Relaxed surfaces of Hf3Os3GeAs2 (P-62m)

Miller indices refer to the conventional cell with roughly a = 6.6 Å, c = 3.9 Å. A slab's termination, or an adsorbate's site, needn't be the most stable one. Unless it was free, the lattice is the bulk crystal's, which may come from another functional.

A (11-21) slab with F added as an adsorbate (8 As, 1 F, 4 Ge, 12 Hf and 12 Os atoms), relaxed in RPBE with the first 18 atoms held:
37
Lattice="7.725 0 0 -0.7862 7.6849 0 0 0 23.9332" pbc="T T F"
Ge 0.794 0.879 6.096
Os 2.445 2.708 6.698
As 4.894 2.54 6.801
As 2.029 5.127 6.801
Hf 4.745 5.255 6.992
Os 6.221 0.544 7.086
Os -0.092 6.244 7.086
Hf 3.362 0.129 7.363
Hf -0.214 3.358 7.363
Os 0.934 1.035 8.795
Ge 6.153 6.814 8.82
Hf 2.902 3.214 9.212
Os 5.822 4.352 9.469
Os 3.737 6.235 9.469
Hf 5.739 1.419 9.897
Hf 0.828 5.853 9.897
As 3.076 0.555 10.093
As 0.239 3.117 10.093
Ge 4.051 4.491 11.346
Os 5.795 6.45 11.356
Hf 0.975 1.092 11.856
Os 3.711 2.059 12.163
Os 1.667 3.921 12.227
Hf 6.487 3.709 12.45
As 0.31 6.081 12.493
Hf 3.029 6.853 12.461
As 5.967 0.965 12.565
Os 4.001 4.386 13.867
Os 1.976 0.046 14.262
Os -0.097 1.988 14.269
Hf 6.096 6.738 14.291
Ge 2.361 2.502 14.49
Hf 1.13 4.956 14.75
Hf 4.924 1.629 15.11
As 6.252 4.096 15.252
As 3.388 6.533 15.277
F 4.7 1.692 17.024

A (11-21) slab with F added as an adsorbate (8 As, 1 F, 4 Ge, 12 Hf and 12 Os atoms), relaxed in RPBE with the first 18 atoms held:
37
Lattice="7.725 0 0 -0.7862 7.6849 0 0 0 23.9332" pbc="T T F"
As 6.134 3.916 6.096
As 3.271 6.501 6.096
Hf 4.754 1.548 6.624
Hf 1.056 4.886 6.624
Os 1.908 0.013 7.149
Os -0.181 1.9 7.149
Ge 2.248 2.489 7.145
Hf 5.971 6.613 7.092
Os 3.938 4.361 7.579
As 5.913 0.845 8.795
As 0.239 5.969 8.795
Hf 6.502 3.582 8.991
Hf 2.902 6.833 8.991
Os 3.772 2.081 9.419
Os 1.686 3.964 9.419
Hf 0.851 0.942 9.676
Ge 4.102 4.543 10.068
Os 5.822 6.448 10.093
As 3.1 0.598 11.335
As 0.279 3.145 11.335
Hf 5.72 1.574 11.632
Hf 0.983 5.851 11.632
Os 5.806 4.342 12.048
Os 3.728 6.218 12.048
Hf 2.975 3.295 12.291
Ge 6.261 6.936 12.375
Os 1.036 1.147 12.678
Hf 3.468 0.322 14.042
Hf -0.033 3.481 14.043
Os 6.272 0.583 14.223
Os -0.059 6.298 14.221
As 5.025 2.788 14.3
As 2.263 5.282 14.301
Os 2.484 2.75 14.824
Hf 5.036 5.577 14.903
Ge 0.838 0.927 15.319
F 4.925 5.452 16.819

A (11-21) slab (8 As, 4 Ge, 12 Hf and 12 Os atoms), relaxed in RPBE with the first 18 atoms held:
36
Lattice="7.725 0 0 -0.7862 7.6849 0 0 0 23.9332" pbc="T T F"
Ge 0.794 0.879 6.096
Os 2.445 2.708 6.698
As 4.894 2.54 6.801
As 2.029 5.127 6.801
Hf 4.745 5.255 6.992
Os 6.221 0.544 7.086
Os -0.092 6.244 7.086
Hf 3.362 0.129 7.363
Hf -0.214 3.358 7.363
Os 0.934 1.035 8.795
Ge 6.153 6.814 8.82
Hf 2.902 3.214 9.212
Os 5.822 4.352 9.469
Os 3.737 6.235 9.469
Hf 5.739 1.419 9.897
Hf 0.828 5.853 9.897
As 3.076 0.555 10.093
As 0.239 3.117 10.093
Ge 4.032 4.47 11.356
Os 5.789 6.411 11.358
Hf 0.982 1.085 11.855
Os 3.717 2.051 12.241
Os 1.66 3.903 12.24
As 6.009 0.916 12.5
Hf 6.476 3.7 12.472
As 0.3 6.068 12.501
Hf 3.023 6.824 12.474
Os 3.983 4.41 13.893
Os 1.968 0.076 14.264
Os -0.122 1.969 14.262
Hf 6.047 6.697 14.294
Ge 2.301 2.546 14.577
Hf 4.861 1.572 14.773
Hf 1.067 4.991 14.772
As 6.192 4.005 15.325
As 3.354 6.567 15.323
